Relaxed structures from a DFT study of these cases, among others:
- a bilayer of GaSe-type Ga2SSe (Se-Ga-Ga-S from the bottom) on H-MoTe2 in AbA BccB stacking; sites lettered from the bottom, anions in capitals, strained to a common lattice
- a bilayer of GaSe-type Ga2SSe (Se-Ga-Ga-S from the bottom) on H-MoTe2 in AbA CaaC stacking; sites lettered from the bottom, anions in capitals, strained to a common lattice
- a bilayer of GaSe-type Ga2SSe (Se-Ga-Ga-S from the bottom) on H-MoTe2 midway between AbA BccB and AbA CaaC stacking; sites lettered from the bottom, anions in capitals, strained to a common lattice
- a bilayer of GaSe-type Ga2SSe (Se-Ga-Ga-S from the bottom) on H-MoTe2 in AbA AbbA stacking; sites lettered from the bottom, anions in capitals, strained to a common lattice
- a bilayer of GaSe-type Ga2SSe (Se-Ga-Ga-S from the bottom) on H-MoTe2 sliding from AbA BccB to AbA CaaC stacking; sites lettered from the bottom, anions in capitals, strained to a common lattice
- a bilayer of GaSe-type Ga2SSe (Se-Ga-Ga-S from the bottom) on H-MoTe2 with its upper layer shifted 1/6 of the cell's long diagonal from AbA AbbA stacking; sites lettered from the bottom, anions in capitals, strained to a common lattice
- a bilayer of GaSe-type Ga2SSe (Se-Ga-Ga-S from the bottom) on H-MoTe2 with its upper layer shifted 5/12 of the cell's long diagonal from AbA AbbA stacking; sites lettered from the bottom, anions in capitals, strained to a common lattice
- a bilayer of GaSe-type Ga2SSe (Se-Ga-Ga-S from the bottom) on H-MoTe2 with its upper layer shifted 7/12 of the cell's long diagonal from AbA AbbA stacking; sites lettered from the bottom, anions in capitals, strained to a common lattice

They can include metastable forms, forms that only their symmetry keeps from distorting, and reference structures, such as a clean host or a free molecule. Many lattices were held, and may come from another functional.

A free-standing sheet (2 Ga, 1 S and 1 Se atoms), relaxed in r2SCAN+rVV10 with the lattice free:
4
Lattice="3.1732 -1.8321 0 3.1732 1.8321 0 0 0 19" pbc="T T F"
S 0 0 7.164
Ga 2.115 0 8.2
Ga 2.115 0 10.635
Se 0 0 11.836

A free-standing sheet (2 Ga, 1 S and 1 Se atoms), relaxed in r2SCAN+rVV10:
4
Lattice="3.151 -1.8321 0 3.151 1.8321 0 0 0 19" pbc="T T F"
S 6.299 0 7.158
Ga 2.102 0 8.2
Ga 2.104 0 10.634
Se 6.3 0 11.842

A free-standing sheet (2 Ga, 1 S and 1 Se atoms), relaxed in r2SCAN+rVV10:
4
Lattice="3.1954 -1.8321 0 3.1954 1.8321 0 0 0 19" pbc="T T F"
S 0.003 0 7.17
Ga 2.129 0 8.2
Ga 2.127 0 10.635
Se 0.002 0 11.83

A free-standing sheet (1 Mo and 2 Te atoms), relaxed in r2SCAN+rVV10:
3
Lattice="3.1175 -1.7999 0 3.1175 1.7999 0 0 0 18" pbc="T T F"
Te 0 0 7.225
Mo 2.078 0 9
Te 0 0 10.775

A free-standing sheet (2 Ga, 1 S and 1 Se atoms), relaxed in r2SCAN+rVV10:
4
Lattice="3.1175 -1.7999 0 3.1175 1.7999 0 0 0 19" pbc="T T F"
S 0 0 7.135
Ga 2.078 0 8.202
Ga 2.078 0 10.633
Se 0 0 11.864

A free-standing sheet (2 Ga, 1 Mo, 1 S, 1 Se and 2 Te atoms), relaxed in r2SCAN+rVV10:
7
Lattice="3.1175 -1.7999 0 3.1175 1.7999 0 0 0 26" pbc="T T F"
Te 0 0 6.803
Mo 2.078 0 8.578
Te 0 0 10.355
Se 0 0 14.437
Ga 2.078 0 15.671
Ga 2.078 0 18.104
S 0 0 19.17

A free-standing sheet (2 Ga, 1 Mo, 1 S, 1 Se and 2 Te atoms), relaxed in r2SCAN+rVV10 with the layers' lateral shift held:
7
Lattice="3.1175 -1.7999 0 3.1175 1.7999 0 0 0 26" pbc="T T F"
Te 0.004 0 6.946
Mo 2.079 0 8.721
Te 6.231 0 10.498
Se 1.051 0 14.312
Ga 3.125 0 15.546
Ga 3.108 0 17.979
S 1.029 0 19.045

A free-standing sheet (2 Ga, 1 Mo, 1 S, 1 Se and 2 Te atoms), relaxed in r2SCAN+rVV10:
7
Lattice="3.1175 -1.7999 0 3.1175 1.7999 0 0 0 26" pbc="T T F"
Te 0 0 7.125
Mo 2.078 0 8.9
Te 0 0 10.677
Se 2.078 0 14.121
Ga 4.157 0 15.353
Ga 4.157 0 17.787
S 2.078 0 18.853

A free-standing sheet (2 Ga, 1 Mo, 1 S, 1 Se and 2 Te atoms), relaxed in r2SCAN+rVV10 with the layers' lateral shift held:
7
Lattice="3.1175 -1.7999 0 3.1175 1.7999 0 0 0 26" pbc="T T F"
Te 6.233 0 7.094
Mo 2.078 0 8.869
Te 0.002 0 10.645
Se 2.593 0 14.16
Ga 4.675 0 15.392
Ga 4.679 0 17.825
S 2.601 0 18.892

A free-standing sheet (2 Ga, 1 Mo, 1 S, 1 Se and 2 Te atoms), relaxed in r2SCAN+rVV10 with the layers' lateral shift held:
7
Lattice="3.1175 -1.7999 0 3.1175 1.7999 0 0 0 26" pbc="T T F"
Te 0 0 7.061
Mo 2.079 0 8.836
Te 0 0 10.612
Se 3.118 0 14.189
Ga 5.198 0 15.422
Ga 5.195 0 17.855
S 3.117 0 18.921

A free-standing sheet (2 Ga, 1 Mo, 1 S, 1 Se and 2 Te atoms), relaxed in r2SCAN+rVV10 with the layers' lateral shift held:
7
Lattice="3.1175 -1.7999 0 3.1175 1.7999 0 0 0 26" pbc="T T F"
Te 0.001 0 7.077
Mo 2.079 0 8.853
Te 6.233 0 10.628
Se 3.642 0 14.172
Ga 5.72 0 15.405
Ga 5.711 0 17.838
S 3.632 0 18.904

A free-standing sheet (2 Ga, 1 Mo, 1 S, 1 Se and 2 Te atoms), relaxed in r2SCAN+rVV10:
7
Lattice="3.1175 -1.7999 0 3.1175 1.7999 0 0 0 26" pbc="T T F"
Te 0 0 7.097
Mo 2.078 0 8.873
Te 0 0 10.648
Se 4.157 0 14.142
Ga 0 0 15.375
Ga 0 0 17.808
S 4.157 0 18.874

A free-standing sheet (2 Ga, 1 Mo, 1 S, 1 Se and 2 Te atoms), relaxed in r2SCAN+rVV10 with the layers' lateral shift held:
7
Lattice="3.1175 -1.7999 0 3.1175 1.7999 0 0 0 26" pbc="T T F"
Te 6.232 0 6.94
Mo 2.078 0 8.715
Te 0.004 0 10.491
Se 5.184 0 14.317
Ga 1.031 0 15.55
Ga 1.049 0 17.983
S 5.206 0 19.049

A free-standing sheet (2 Ga, 1 S and 1 Se atoms), relaxed in rev-vdW-DF2 with the lattice free:
4
Lattice="3.1979 -1.8463 0 3.1979 1.8463 0 0 0 19" pbc="T T F"
S 0 0 7.139
Ga 2.132 0 8.19
Ga 2.132 0 10.642
Se 0 0 11.864

A free-standing sheet (2 Ga, 1 S and 1 Se atoms), relaxed in rev-vdW-DF2:
4
Lattice="3.1755 -1.8463 0 3.1755 1.8463 0 0 0 19" pbc="T T F"
S 6.349 0 7.132
Ga 2.118 0 8.189
Ga 2.12 0 10.64
Se 6.349 0 11.868

A free-standing sheet (2 Ga, 1 S and 1 Se atoms), relaxed in rev-vdW-DF2:
4
Lattice="3.2203 -1.8463 0 3.2203 1.8463 0 0 0 19" pbc="T T F"
S 0.002 0 7.143
Ga 2.146 0 8.189
Ga 2.144 0 10.641
Se 0.002 0 11.857

A free-standing sheet (1 Mo and 2 Te atoms), relaxed in rev-vdW-DF2:
3
Lattice="3.12 -1.8013 0 3.12 1.8013 0 0 0 18" pbc="T T F"
Te 0 0 7.214
Mo 2.08 0 9
Te 0 0 10.786

A free-standing sheet (2 Ga, 1 S and 1 Se atoms), relaxed in rev-vdW-DF2:
4
Lattice="3.12 -1.8013 0 3.12 1.8013 0 0 0 19" pbc="T T F"
S 0 0 7.099
Ga 2.08 0 8.191
Ga 2.08 0 10.638
Se 0 0 11.901

A free-standing sheet (2 Ga, 1 Mo, 1 S, 1 Se and 2 Te atoms), relaxed in rev-vdW-DF2:
7
Lattice="3.12 -1.8013 0 3.12 1.8013 0 0 0 26" pbc="T T F"
Te 0 0 6.813
Mo 2.08 0 8.599
Te 0 0 10.388
Se 0 0 14.366
Ga 2.08 0 15.634
Ga 2.08 0 18.082
S 0 0 19.175

A free-standing sheet (2 Ga, 1 Mo, 1 S, 1 Se and 2 Te atoms), relaxed in rev-vdW-DF2 with the layers' lateral shift held:
7
Lattice="3.12 -1.8013 0 3.12 1.8013 0 0 0 26" pbc="T T F"
Te 0.004 0 6.954
Mo 2.08 0 8.74
Te 6.236 0 10.528
Se 1.054 0 14.243
Ga 3.13 0 15.51
Ga 3.108 0 17.959
S 1.028 0 19.052

A free-standing sheet (2 Ga, 1 Mo, 1 S, 1 Se and 2 Te atoms), relaxed in rev-vdW-DF2:
7
Lattice="3.12 -1.8013 0 3.12 1.8013 0 0 0 26" pbc="T T F"
Te 0 0 7.145
Mo 2.08 0 8.931
Te 0 0 10.719
Se 2.08 0 14.043
Ga 4.16 0 15.309
Ga 4.16 0 17.758
S 2.08 0 18.851

A free-standing sheet (2 Ga, 1 Mo, 1 S, 1 Se and 2 Te atoms), relaxed in rev-vdW-DF2 with the layers' lateral shift held:
7
Lattice="3.12 -1.8013 0 3.12 1.8013 0 0 0 26" pbc="T T F"
Te 6.238 0 7.105
Mo 2.08 0 8.892
Te 0.002 0 10.68
Se 2.594 0 14.087
Ga 4.677 0 15.354
Ga 4.684 0 17.803
S 2.604 0 18.896

A free-standing sheet (2 Ga, 1 Mo, 1 S, 1 Se and 2 Te atoms), relaxed in rev-vdW-DF2 with the layers' lateral shift held:
7
Lattice="3.12 -1.8013 0 3.12 1.8013 0 0 0 26" pbc="T T F"
Te -0.001 0 7.076
Mo 2.08 0 8.863
Te 0 0 10.651
Se 3.121 0 14.113
Ga 5.203 0 15.381
Ga 5.198 0 17.829
S 3.118 0 18.922

A free-standing sheet (2 Ga, 1 Mo, 1 S, 1 Se and 2 Te atoms), relaxed in rev-vdW-DF2 with the layers' lateral shift held:
7
Lattice="3.12 -1.8013 0 3.12 1.8013 0 0 0 26" pbc="T T F"
Te 0.001 0 7.089
Mo 2.08 0 8.876
Te 6.239 0 10.664
Se 3.647 0 14.099
Ga 5.727 0 15.366
Ga 5.713 0 17.815
S 3.633 0 18.907

A free-standing sheet (2 Ga, 1 Mo, 1 S, 1 Se and 2 Te atoms), relaxed in rev-vdW-DF2:
7
Lattice="3.12 -1.8013 0 3.12 1.8013 0 0 0 26" pbc="T T F"
Te 0 0 7.109
Mo 2.08 0 8.896
Te 0 0 10.683
Se 4.16 0 14.068
Ga 0 0 15.336
Ga 0 0 17.785
S 4.16 0 18.877

A free-standing sheet (2 Ga, 1 Mo, 1 S, 1 Se and 2 Te atoms), relaxed in rev-vdW-DF2 with the layers' lateral shift held:
7
Lattice="3.12 -1.8013 0 3.12 1.8013 0 0 0 26" pbc="T T F"
Te 6.237 0 6.948
Mo 2.08 0 8.734
Te 0.003 0 10.522
Se 5.185 0 14.248
Ga 1.029 0 15.515
Ga 1.053 0 17.963
S 5.213 0 19.056

A free-standing sheet (2 Ga, 1 S and 1 Se atoms), relaxed in optB86b-vdW with the lattice free:
4
Lattice="3.1901 -1.8418 0 3.1901 1.8418 0 0 0 19" pbc="T T F"
S 0 0 7.138
Ga 2.127 0 8.193
Ga 2.127 0 10.639
Se 0 0 11.864

A free-standing sheet (2 Ga, 1 S and 1 Se atoms), relaxed in optB86b-vdW:
4
Lattice="3.1678 -1.8418 0 3.1678 1.8418 0 0 0 19" pbc="T T F"
S 6.333 0 7.131
Ga 2.113 0 8.191
Ga 2.115 0 10.638
Se 6.334 0 11.869

A free-standing sheet (2 Ga, 1 S and 1 Se atoms), relaxed in optB86b-vdW:
4
Lattice="3.2125 -1.8418 0 3.2125 1.8418 0 0 0 19" pbc="T T F"
S 0.002 0 7.143
Ga 2.141 0 8.191
Ga 2.138 0 10.639
Se 0.002 0 11.857

A free-standing sheet (1 Mo and 2 Te atoms), relaxed in optB86b-vdW:
3
Lattice="3.1146 -1.7982 0 3.1146 1.7982 0 0 0 18" pbc="T T F"
Te 0 0 7.212
Mo 2.076 0 9
Te 0 0 10.788

A free-standing sheet (2 Ga, 1 S and 1 Se atoms), relaxed in optB86b-vdW:
4
Lattice="3.1146 -1.7982 0 3.1146 1.7982 0 0 0 19" pbc="T T F"
S 0 0 7.099
Ga 2.076 0 8.193
Ga 2.076 0 10.636
Se 0 0 11.901

A free-standing sheet (2 Ga, 1 Mo, 1 S, 1 Se and 2 Te atoms), relaxed in optB86b-vdW:
7
Lattice="3.1146 -1.7982 0 3.1146 1.7982 0 0 0 26" pbc="T T F"
Te 0 0 6.813
Mo 2.076 0 8.601
Te 0 0 10.39
Se 0 0 14.367
Ga 2.076 0 15.636
Ga 2.076 0 18.081
S 0 0 19.175

A free-standing sheet (2 Ga, 1 Mo, 1 S, 1 Se and 2 Te atoms), relaxed in optB86b-vdW with the layers' lateral shift held:
7
Lattice="3.1146 -1.7982 0 3.1146 1.7982 0 0 0 26" pbc="T T F"
Te 0.004 0 6.952
Mo 2.077 0 8.74
Te 6.225 0 10.529
Se 1.053 0 14.245
Ga 3.125 0 15.514
Ga 3.102 0 17.959
S 1.026 0 19.053

A free-standing sheet (2 Ga, 1 Mo, 1 S, 1 Se and 2 Te atoms), relaxed in optB86b-vdW:
7
Lattice="3.1146 -1.7982 0 3.1146 1.7982 0 0 0 26" pbc="T T F"
Te 0 0 7.141
Mo 2.076 0 8.928
Te 0 0 10.718
Se 2.076 0 14.047
Ga 4.153 0 15.315
Ga 4.153 0 17.76
S 2.076 0 18.854

A free-standing sheet (2 Ga, 1 Mo, 1 S, 1 Se and 2 Te atoms), relaxed in optB86b-vdW with the layers' lateral shift held:
7
Lattice="3.1146 -1.7982 0 3.1146 1.7982 0 0 0 26" pbc="T T F"
Te 6.227 0 7.103
Mo 2.076 0 8.89
Te 0.002 0 10.68
Se 2.59 0 14.09
Ga 4.669 0 15.359
Ga 4.676 0 17.804
S 2.6 0 18.898

A free-standing sheet (2 Ga, 1 Mo, 1 S, 1 Se and 2 Te atoms), relaxed in optB86b-vdW with the layers' lateral shift held:
7
Lattice="3.1146 -1.7982 0 3.1146 1.7982 0 0 0 26" pbc="T T F"
Te 0 0 7.072
Mo 2.077 0 8.86
Te 0 0 10.649
Se 3.116 0 14.118
Ga 5.194 0 15.387
Ga 5.189 0 17.832
S 3.112 0 18.926

A free-standing sheet (2 Ga, 1 Mo, 1 S, 1 Se and 2 Te atoms), relaxed in optB86b-vdW with the layers' lateral shift held:
7
Lattice="3.1146 -1.7982 0 3.1146 1.7982 0 0 0 26" pbc="T T F"
Te 0.001 0 7.087
Mo 2.077 0 8.875
Te 6.228 0 10.664
Se 3.641 0 14.102
Ga 5.717 0 15.371
Ga 5.703 0 17.815
S 3.627 0 18.909

A free-standing sheet (2 Ga, 1 Mo, 1 S, 1 Se and 2 Te atoms), relaxed in optB86b-vdW:
7
Lattice="3.1146 -1.7982 0 3.1146 1.7982 0 0 0 26" pbc="T T F"
Te 0 0 7.107
Mo 2.076 0 8.896
Te 0 0 10.684
Se 4.153 0 14.071
Ga 0 0 15.34
Ga 0 0 17.785
S 4.153 0 18.879

A free-standing sheet (2 Ga, 1 Mo, 1 S, 1 Se and 2 Te atoms), relaxed in optB86b-vdW with the layers' lateral shift held:
7
Lattice="3.1146 -1.7982 0 3.1146 1.7982 0 0 0 26" pbc="T T F"
Te 6.226 0 6.946
Mo 2.076 0 8.734
Te 0.003 0 10.523
Se 5.176 0 14.25
Ga 1.027 0 15.519
Ga 1.051 0 17.963
S 5.205 0 19.058

A free-standing sheet (2 Ga, 1 S and 1 Se atoms), relaxed in LDA with the lattice free:
4
Lattice="3.1352 -1.8101 0 3.1352 1.8101 0 0 0 19" pbc="T T F"
S 0 0 7.173
Ga 2.09 0 8.214
Ga 2.09 0 10.62
Se 0 0 11.827

A free-standing sheet (2 Ga, 1 S and 1 Se atoms), relaxed in LDA:
4
Lattice="3.1132 -1.8101 0 3.1132 1.8101 0 0 0 19" pbc="T T F"
S 6.224 0 7.167
Ga 2.077 0 8.214
Ga 2.079 0 10.619
Se 6.225 0 11.833

A free-standing sheet (2 Ga, 1 S and 1 Se atoms), relaxed in LDA:
4
Lattice="3.1571 -1.8101 0 3.1571 1.8101 0 0 0 19" pbc="T T F"
S 0.002 0 7.179
Ga 2.104 0 8.214
Ga 2.102 0 10.62
Se 0.002 0 11.821

A free-standing sheet (1 Mo and 2 Te atoms), relaxed in LDA:
3
Lattice="3.0649 -1.7695 0 3.0649 1.7695 0 0 0 18" pbc="T T F"
Te 0 0 7.228
Mo 2.043 0 9
Te 0 0 10.772

A free-standing sheet (2 Ga, 1 S and 1 Se atoms), relaxed in LDA:
4
Lattice="3.0649 -1.7695 0 3.0649 1.7695 0 0 0 19" pbc="T T F"
S 0 0 7.136
Ga 2.043 0 8.216
Ga 2.043 0 10.618
Se 0 0 11.864

A free-standing sheet (2 Ga, 1 Mo, 1 S, 1 Se and 2 Te atoms), relaxed in LDA:
7
Lattice="3.0649 -1.7695 0 3.0649 1.7695 0 0 0 26" pbc="T T F"
Te 0 0 6.869
Mo 2.043 0 8.641
Te 0 0 10.414
Se 0 0 14.387
Ga 2.043 0 15.637
Ga 2.043 0 18.04
S 0 0 19.12

A free-standing sheet (2 Ga, 1 Mo, 1 S, 1 Se and 2 Te atoms), relaxed in LDA with the layers' lateral shift held:
7
Lattice="3.0649 -1.7695 0 3.0649 1.7695 0 0 0 26" pbc="T T F"
Te 0.003 0 7.026
Mo 2.043 0 8.798
Te 6.127 0 10.572
Se 1.032 0 14.251
Ga 3.071 0 15.501
Ga 3.057 0 17.905
S 1.013 0 18.985

A free-standing sheet (2 Ga, 1 Mo, 1 S, 1 Se and 2 Te atoms), relaxed in LDA:
7
Lattice="3.0649 -1.7695 0 3.0649 1.7695 0 0 0 26" pbc="T T F"
Te 0 0 7.263
Mo 2.043 0 9.034
Te 0 0 10.809
Se 2.043 0 14.017
Ga 4.087 0 15.268
Ga 4.087 0 17.673
S 2.043 0 18.753

A free-standing sheet (2 Ga, 1 Mo, 1 S, 1 Se and 2 Te atoms), relaxed in LDA with the layers' lateral shift held:
7
Lattice="3.0649 -1.7695 0 3.0649 1.7695 0 0 0 26" pbc="T T F"
Te 6.128 0 7.219
Mo 2.043 0 8.991
Te 0.002 0 10.766
Se 2.549 0 14.064
Ga 4.595 0 15.315
Ga 4.601 0 17.72
S 2.558 0 18.8

A free-standing sheet (2 Ga, 1 Mo, 1 S, 1 Se and 2 Te atoms), relaxed in LDA with the layers' lateral shift held:
7
Lattice="3.0649 -1.7695 0 3.0649 1.7695 0 0 0 26" pbc="T T F"
Te -0.001 0 7.174
Mo 2.043 0 8.946
Te 0 0 10.72
Se 3.066 0 14.104
Ga 5.112 0 15.354
Ga 5.106 0 17.759
S 3.063 0 18.838

A free-standing sheet (2 Ga, 1 Mo, 1 S, 1 Se and 2 Te atoms), relaxed in LDA with the layers' lateral shift held:
7
Lattice="3.0649 -1.7695 0 3.0649 1.7695 0 0 0 26" pbc="T T F"
Te 0.001 0 7.194
Mo 2.043 0 8.967
Te 6.129 0 10.74
Se 3.583 0 14.083
Ga 5.626 0 15.335
Ga 5.612 0 17.739
S 3.569 0 18.818

A free-standing sheet (2 Ga, 1 Mo, 1 S, 1 Se and 2 Te atoms), relaxed in LDA:
7
Lattice="3.0649 -1.7695 0 3.0649 1.7695 0 0 0 26" pbc="T T F"
Te 0 0 7.225
Mo 2.043 0 8.998
Te 0 0 10.771
Se 4.087 0 14.045
Ga 0 0 15.297
Ga 0 0 17.701
S 4.087 0 18.78

A free-standing sheet (2 Ga, 1 Mo, 1 S, 1 Se and 2 Te atoms), relaxed in LDA with the layers' lateral shift held:
7
Lattice="3.0649 -1.7695 0 3.0649 1.7695 0 0 0 26" pbc="T T F"
Te 6.128 0 7.018
Mo 2.043 0 8.79
Te 0.002 0 10.563
Se 5.097 0 14.258
Ga 1.014 0 15.508
Ga 1.031 0 17.912
S 5.118 0 18.991

A free-standing sheet (2 Ga, 1 Mo, 1 S, 1 Se and 2 Te atoms), relaxed in r2SCAN+rVV10 with the layers' lateral shift held:
7
Lattice="3.1175 -1.7999 0 3.1175 1.7999 0 0 0 26" pbc="T T F"
Te 3.117 1.796 7.012
Mo 2.078 0 8.788
Te 3.118 -1.796 10.564
Se 3.118 0.434 14.241
Ga 5.197 0.438 15.474
Ga 5.195 0.464 17.907
S 3.117 0.464 18.973
